Relaxed surfaces of Pd2Pt2In (C2/c)

Miller indices refer to the conventional cell with roughly a = 9.8 Å, b = 4.9 Å, c = 7.4 Å, beta = 113.5°. A slab's termination, or an adsorbate's site, needn't be the most stable one. Unless it was free, the lattice is the bulk crystal's, which may come from another functional.

A (20-1) slab (6 In, 12 Pd and 12 Pt atoms), relaxed in r2SCAN:
30
Lattice="4.8726 0 0 2.4363 7.0079 0 0 0 26.0403" pbc="T T F"
In 0.811 1.42 7.114
Pt 3.246 2.802 7.242
Pd 5.697 4.243 7.206
Pd 3.251 5.606 7.184
Pt 3.254 0.004 7.276
Pd 1.618 0.075 9.534
Pt 1.59 2.853 9.547
In 4.053 4.27 9.502
Pt 6.514 5.652 9.521
Pd 4.049 1.447 9.553
Pt 0.82 1.497 11.831
Pd 5.691 4.293 11.847
In 3.261 0.092 11.857
Pd 3.255 2.917 11.865
Pt 3.253 5.701 11.876
Pd 1.617 0.112 14.175
Pt 4.053 1.531 14.209
In 1.612 2.936 14.183
Pt 4.056 4.336 14.165
Pd 6.491 5.744 14.193
Pt 3.283 0.176 16.493
Pd 0.824 1.582 16.488
Pd 3.255 2.953 16.506
Pt 5.668 4.385 16.52
In 3.256 5.767 16.539
Pt 1.626 0.227 18.798
Pt 1.618 3.024 18.764
Pd 6.485 5.793 18.834
In 4.062 1.609 18.926
Pd 4.058 4.431 18.857

A (010) slab (10 In, 20 Pd and 20 Pt atoms), relaxed in r2SCAN:
50
Lattice="7.3505 0 0 -3.4828 8.8927 0 0 0 24.8765" pbc="T T F"
In 0.096 4.446 7.214
Pd 2.337 2.681 7.307
Pd -2.145 6.212 7.307
Pt 4.496 0.917 7.395
Pt 3.047 7.976 7.395
In 1.838 0 7.739
Pd -0.308 1.781 7.822
Pd 0.501 7.112 7.822
Pt 4.845 3.549 7.885
Pt 2.698 5.344 7.885
Pt 1.157 3.523 9.635
Pt -0.964 5.369 9.635
In 5.513 0 9.722
Pd 3.309 1.793 9.704
Pd 4.234 7.1 9.704
Pd 5.949 2.665 10.335
In 3.771 4.446 10.337
Pd 1.594 6.227 10.335
Pt 0.765 0.908 10.357
Pt -0.572 7.984 10.357
Pt 4.431 0.916 12.084
Pd 2.269 2.675 12.099
In 0.096 4.446 12.076
Pd -2.077 6.218 12.099
Pt 3.112 7.977 12.084
In 1.838 0 12.8
Pd -0.336 1.772 12.778
Pt 4.854 3.53 12.792
Pt 2.689 5.362 12.792
Pd 0.528 7.121 12.778
In 5.513 0 14.54
Pd 3.336 1.781 14.542
Pt 1.169 3.538 14.519
Pt -0.977 5.355 14.519
Pd 4.207 7.112 14.542
Pt 0.777 0.923 15.241
Pd 5.975 2.654 15.172
In 3.771 4.446 15.155
Pd 1.568 6.239 15.172
Pt -0.585 7.97 15.241
Pt 4.439 0.897 16.991
Pt 3.104 7.995 16.991
Pd 2.242 2.666 17.054
In 0.096 4.446 17.138
Pd -2.05 6.227 17.054
Pt 4.789 3.529 17.482
Pt 2.754 5.363 17.482
Pd -0.404 1.766 17.569
Pd 0.596 7.127 17.569
In 1.838 0 17.663

A (112) slab (10 In, 20 Pd and 20 Pt atoms), relaxed in r2SCAN:
50
Lattice="5.4264 0 0 1.7558 12.0796 0 0 0 24.9" pbc="T T F"
In 1.939 5.423 7.211
Pd 4.503 0.579 7.373
Pt 0.523 2.92 7.438
Pt 3.377 7.802 7.391
Pd 4.789 10.225 7.373
In 2.078 10.233 7.821
Pt 1.804 0.562 7.872
Pd 3.196 3.001 7.883
Pd 4.662 5.384 7.882
Pt 6.034 7.808 7.893
In 5.128 1.799 9.723
Pt 1.206 4.247 9.677
Pd 2.586 6.645 9.702
Pd 4.058 9.023 9.746
Pt 5.441 11.456 9.717
Pd 2.724 11.481 10.338
Pd 2.411 1.794 10.371
Pt 3.857 4.228 10.358
In 5.3 6.632 10.365
Pt 1.335 9.054 10.367
Pt 4.41 0.606 12.101
Pd 5.823 3.056 12.102
Pd 1.858 5.439 12.081
Pt 3.231 7.86 12.107
In 4.695 10.295 12.109
Pt 1.635 0.635 12.799
In 3.106 3.025 12.791
Pt 4.571 5.46 12.793
Pd 5.943 7.881 12.819
Pd 1.978 10.264 12.798
Pt 1.04 4.266 14.533
In 2.501 6.688 14.535
Pt 3.944 9.092 14.542
Pd 5.391 11.526 14.529
Pd 5.078 1.839 14.562
Pt 2.36 1.865 15.183
Pd 3.744 4.297 15.154
Pd 5.215 6.675 15.198
Pt 6.596 9.073 15.223
In 2.674 11.521 15.177
Pt 4.242 0.678 17.028
Pt 1.767 5.513 17.007
Pd 3.14 7.936 17.018
Pd 4.605 10.319 17.017
In 5.723 3.087 17.079
Pd 1.543 0.662 17.527
Pd 3.013 3.095 17.527
Pt 4.424 5.518 17.509
Pt 1.852 10.4 17.462
In 5.862 7.897 17.689

A (11-1) slab (6 In, 12 Pd and 12 Pt atoms), relaxed in r2SCAN:
30
Lattice="5.4264 0 0 0.6192 7.3934 0 0 0 25.6154" pbc="T T F"
In 3.056 2.86 7.285
Pd 0.321 3.598 7.466
Pd 2.3 0.254 8.064
Pt 4.977 1.063 8.213
Pt 2.234 5.11 8.722
Pt 4.926 5.892 8.726
Pt 1.519 2.465 9.605
Pd 4.212 3.346 9.752
Pd 1.436 7.251 10.363
In 3.535 0.674 10.504
In 0.79 4.685 11.107
Pd 3.496 5.487 11.288
Pd 5.504 2.059 11.977
Pt 2.788 2.881 12.105
Pt 5.454 6.871 12.76
Pt 2.074 0.284 12.855
Pt 4.741 4.274 13.51
Pd 2.024 5.096 13.639
Pd 4.032 1.669 14.327
In 1.312 2.471 14.509
In 3.993 6.481 15.111
Pd 1.285 7.298 15.253
Pd 3.316 3.809 15.863
Pt 0.583 4.69 16.01
Pt 2.602 1.263 16.889
Pt 5.294 2.045 16.893
Pt 2.551 6.093 17.402
Pd 5.228 6.901 17.552
Pd 1.781 3.558 18.15
In 4.472 4.295 18.331
